Relaxed structures: F-43m CuBr(110) on Fdd2 Sr3As4(010)

4 cells of CuBr(110) on 2 of Sr3As4(010), with [1-10] along [101]; the film is strained by +2.1% and −2.5% in the plane and +0.5% along its normal. The learned potential PET-MAD placed the film on the substrate, for up to three pairs of terminations. DFT then relaxed up to 6 Å on each side of the interface, with the rest of the substrate held and the rest of the film rigid, and the same atoms of each slab alone.

The interface (40 As, 48 Br, 48 Cu and 30 Sr atoms), relaxed in r2SCAN+rVV10:
166
Lattice="2.9918 7.4358 0 -8.9755 7.4358 0 0 0 60.48" pbc="T T F"
As -1.534 4.974 7.788
As -4.526 12.409 7.788
Sr -4.499 3.936 7.885
Sr 1.485 3.936 7.885
As -6.03 8.73 9.006
As -0.046 8.73 9.006
As -6.018 6.245 9.276
As -0.034 6.245 9.276
Sr -2.989 7.372 9.353
Sr -5.981 14.808 9.353
As -7.562 9.878 10.62
As -1.579 9.878 10.62
Sr -1.609 3.7 10.696
Sr -4.6 11.135 10.696
Sr -6.155 7.476 12.204
Sr -0.172 7.476 12.204
As -3.116 6.129 12.273
As -6.107 13.565 12.273
As -1.482 2.44 13.641
As -4.474 9.876 13.641
Sr -4.48 3.718 13.683
As -1.482 4.996 13.725
Sr -7.472 11.154 13.683
As -4.474 12.432 13.725
As -6.093 8.713 15.11
As -0.109 8.713 15.11
Sr -3.142 7.404 15.166
Sr 2.841 7.404 15.166
Sr -1.646 3.686 16.673
As -4.597 4.995 16.73
As 1.387 4.995 16.73
Sr -4.638 11.122 16.673
As 0.014 1.278 18.114
As -2.978 8.714 18.114
As -2.978 6.158 18.198
Sr -5.976 7.436 18.156
Sr 0.008 7.436 18.156
As -5.969 13.593 18.198
As -1.605 2.441 19.582
Sr 1.345 3.75 19.639
As -4.597 9.877 19.582
Sr -1.646 11.186 19.639
Sr -3.142 7.468 21.146
Sr 2.841 7.468 21.146
As -6.093 6.159 21.202
As -0.109 6.159 21.202
Sr -1.488 3.718 22.629
As -7.465 9.876 22.586
As -1.482 9.876 22.586
Sr -4.48 11.154 22.629
As -4.474 4.996 22.671
As 1.51 4.996 22.671
As -3.1 8.722 24.045
As -0.099 1.287 24.057
Sr -6.145 7.394 24.113
Sr -0.157 7.379 24.088
Sr 1.393 3.742 25.611
Sr -1.582 11.204 25.563
As -1.546 4.967 25.693
As -4.529 12.392 25.792
As 0.14 8.677 26.882
As -5.873 8.724 26.96
Sr -8.92 7.439 27.126
Sr -2.908 7.499 27.067
As -5.933 6.23 27.243
As -0.01 6.177 27.24
As -1.372 9.952 28.304
As -7.404 9.902 28.522
Sr -1.504 3.632 28.581
Sr -4.344 11.075 28.7
Cu -8.496 8.621 30.16
Br 1.827 6.916 30.331
Cu -1.241 9.647 30.543
Br -3.811 8.537 30.57
Cu -6.807 10.42 30.704
Br -5.332 4.767 30.817
Br -0.337 3.396 31.309
Cu -4.23 6.565 31.974
Cu -5.311 8.865 32.425
Cu 1.147 7.603 32.488
Br -7.463 7.763 32.649
Br -5.709 11.379 32.589
Cu -6.478 5.618 32.715
Br -1.949 6.195 32.725
Br -0.5 9.47 32.786
Cu -2.011 3.892 33.211
Cu -3.601 5.891 34.403
Cu 0.026 0.582 34.543
Cu -7.19 11.623 34.47
Cu -2.164 9.653 34.579
Br 1.123 6.571 34.668
Br -4.208 8.446 34.66
Br -0.31 2.981 34.789
Br -5.621 4.664 34.754
Cu -1.796 3.359 36.635
Br -2.33 5.737 36.638
Cu -0.3 7.077 36.635
Br -7.566 7.596 36.638
Cu -5.536 8.935 36.635
Br -0.835 9.455 36.638
Br -6.07 11.314 36.638
Cu -4.04 12.653 36.635
Cu 0.074 0.57 38.633
Br -0.461 2.949 38.636
Cu 1.57 4.288 38.633
Br -5.696 4.807 38.636
Cu -3.666 6.147 38.633
Br 1.035 6.666 38.636
Br -4.2 8.525 38.636
Cu -2.17 9.865 38.633
Cu -1.796 3.359 40.63
Br -2.33 5.737 40.634
Cu -0.3 7.077 40.63
Br -7.566 7.596 40.634
Cu -5.536 8.935 40.63
Br -0.835 9.455 40.634
Br -6.07 11.314 40.634
Cu -4.04 12.653 40.63
Cu 0.074 0.57 42.628
Br -0.461 2.949 42.632
Cu 1.57 4.288 42.628
Br -5.696 4.807 42.632
Cu -3.666 6.147 42.628
Br 1.035 6.666 42.632
Br -4.2 8.525 42.632
Cu -2.17 9.865 42.628
Cu -1.796 3.359 44.626
Br -2.33 5.737 44.629
Cu -0.3 7.077 44.626
Br -7.566 7.596 44.629
Cu -5.536 8.935 44.626
Br -0.835 9.455 44.629
Br -6.07 11.314 44.629
Cu -4.04 12.653 44.626
Cu 0.074 0.57 46.624
Br -0.461 2.949 46.627
Cu 1.57 4.288 46.624
Br -5.696 4.807 46.627
Cu -3.666 6.147 46.624
Br 1.035 6.666 46.627
Br -4.2 8.525 46.627
Cu -2.17 9.865 46.624
Br -2.162 5.685 48.466
Br -7.397 7.544 48.466
Br -0.666 9.403 48.466
Br -5.901 11.262 48.466
Cu -1.692 3.339 48.902
Cu -0.197 7.057 48.902
Cu -5.432 8.916 48.902
Cu -3.936 12.634 48.902
Br -0.096 2.776 50.574
Br -5.332 4.635 50.574
Br 1.4 6.494 50.574
Br -3.836 8.353 50.574
Cu -3.108 5.89 50.675
Cu -8.343 7.749 50.675
Cu -1.612 9.608 50.675
Cu -6.847 11.467 50.675
Cu -2.253 3.524 51.477
Cu -0.757 7.242 51.477
Cu -5.992 9.101 51.477
Cu -4.496 12.819 51.477
Br -1.994 5.595 52.733
Br -7.229 7.454 52.733
Br -0.498 9.313 52.733
Br -5.733 11.172 52.733

The strained slab of F-43m CuBr(110) alone (48 Br and 48 Cu atoms), relaxed in r2SCAN+rVV10:
96
Lattice="2.9918 7.4358 0 -8.9755 7.4358 0 0 0 35.84" pbc="T T F"
Br -0.048 2.833 6.824
Br -5.297 4.706 6.815
Br 1.441 6.552 6.815
Br -3.799 8.419 6.815
Cu -0.303 0.758 8.069
Cu 1.206 4.477 8.07
Cu -4.046 6.351 8.077
Cu -2.543 10.065 8.064
Cu -1.124 3.217 8.88
Cu 0.392 6.933 8.88
Cu -4.836 8.814 8.886
Cu -3.33 12.528 8.889
Br -1.875 5.651 8.979
Br -7.106 7.518 8.989
Br -0.376 9.368 8.982
Br -5.603 11.236 8.993
Cu 0.216 0.535 10.64
Cu -3.51 6.11 10.644
Cu -2.015 9.826 10.644
Cu -7.251 11.677 10.651
Br -0.247 2.894 11.096
Br -5.475 4.753 11.104
Br 1.249 6.609 11.097
Br -3.981 8.469 11.101
Cu -1.76 3.346 12.927
Br -2.295 5.725 12.931
Cu -0.264 7.064 12.927
Br -7.53 7.584 12.931
Cu -5.5 8.923 12.927
Br -0.799 9.443 12.931
Br -6.034 11.302 12.931
Cu -4.004 12.641 12.927
Cu 0.11 0.558 14.925
Br -0.425 2.936 14.928
Cu 1.606 4.276 14.925
Br -5.66 4.795 14.928
Cu -3.63 6.135 14.925
Br 1.071 6.654 14.928
Br -4.165 8.513 14.928
Cu -2.134 9.853 14.925
Cu -1.76 3.346 16.923
Br -2.295 5.725 16.926
Cu -0.264 7.064 16.923
Br -7.53 7.584 16.926
Cu -5.5 8.923 16.923
Br -0.799 9.443 16.926
Br -6.034 11.302 16.926
Cu -4.004 12.641 16.923
Cu 0.11 0.558 18.921
Br -0.425 2.936 18.924
Cu 1.606 4.276 18.921
Br -5.66 4.795 18.924
Cu -3.63 6.135 18.921
Br 1.071 6.654 18.924
Br -4.165 8.513 18.924
Cu -2.134 9.853 18.921
Cu -1.76 3.346 20.919
Br -2.295 5.725 20.922
Cu -0.264 7.064 20.919
Br -7.53 7.584 20.922
Cu -5.5 8.923 20.919
Br -0.799 9.443 20.922
Br -6.034 11.302 20.922
Cu -4.004 12.641 20.919
Cu 0.11 0.558 22.916
Br -0.425 2.936 22.92
Cu 1.606 4.276 22.916
Br -5.66 4.795 22.92
Cu -3.63 6.135 22.916
Br 1.071 6.654 22.92
Br -4.165 8.513 22.92
Cu -2.134 9.853 22.916
Br -2.126 5.673 24.758
Br -7.361 7.532 24.758
Br -0.63 9.391 24.758
Br -5.865 11.25 24.758
Cu -1.657 3.327 25.195
Cu -0.161 7.045 25.195
Cu -5.396 8.904 25.195
Cu -3.9 12.622 25.195
Br -0.06 2.764 26.866
Br -5.296 4.623 26.866
Br 1.436 6.482 26.866
Br -3.8 8.341 26.866
Cu -3.072 5.878 26.968
Cu -8.307 7.737 26.968
Cu -1.576 9.596 26.968
Cu -6.812 11.455 26.968
Cu -2.217 3.512 27.77
Cu -0.721 7.23 27.77
Cu -5.956 9.089 27.77
Cu -4.461 12.807 27.77
Br -1.958 5.583 29.025
Br -7.193 7.442 29.025
Br -0.462 9.301 29.025
Br -5.698 11.16 29.025
